Relaxed crystal structures

Gd4CN2Cl2 (P-3m1), relaxed in r2SCAN+rVV10:
{"group": "P-3m1", "cell": {"a": 3.624, "c": 15.036}, "sites": [["C", "1a", 0, 0, 0], ["Gd", "2d", "1/3", "2/3", 0.093], ["N", "2d", "2/3", "1/3", 0.2049], ["Gd", "2c", 0, 0, 0.2797], ["Cl", "2d", "1/3", "2/3", 0.4007]]}

Gd2O2S (P-3m1), relaxed in r2SCAN+rVV10:
{"group": "P-3m1", "cell": {"a": 3.84, "c": 6.646}, "sites": [["S", "1a", 0, 0, 0], ["Gd", "2d", "1/3", "2/3", 0.2812], ["O", "2d", "1/3", "2/3", 0.629]]}

Gd3CNF2 (P-3m1), relaxed in r2SCAN+rVV10:
{"group": "P-3m1", "cell": {"a": 3.612, "c": 19.409}, "sites": [["F", "2d", "1/3", "2/3", 0.0383], ["Gd", "2d", "2/3", "1/3", 0.0971], ["C", "2c", 0, 0, 0.1691], ["Gd", "2d", "1/3", "2/3", 0.2408], ["N", "2d", "2/3", "1/3", 0.3287], ["Gd", "2c", 0, 0, 0.3872], ["F", "2d", "1/3", "2/3", 0.4482]]}

Gd3CNH2 (P-3m1), relaxed in r2SCAN+rVV10:
{"group": "P-3m1", "cell": {"a": 3.61, "c": 18.445}, "sites": [["H", "2d", "1/3", "2/3", 0.0363], ["Gd", "2d", "2/3", "1/3", 0.0918], ["C", "2c", 0, 0, 0.1672], ["Gd", "2d", "1/3", "2/3", 0.2433], ["N", "2d", "2/3", "1/3", 0.3341], ["Gd", "2c", 0, 0, 0.396], ["H", "2d", "1/3", "2/3", 0.4554]]}

Gd4C2OF2 (P-3m1), relaxed in r2SCAN+rVV10:
{"group": "P-3m1", "cell": {"a": 3.593, "c": 12.887}, "sites": [["O", "1a", 0, 0, 0], ["Gd", "2d", "1/3", "2/3", 0.114], ["C", "2d", "2/3", "1/3", 0.2225], ["Gd", "2c", 0, 0, 0.3314], ["F", "2d", "1/3", "2/3", 0.422]]}
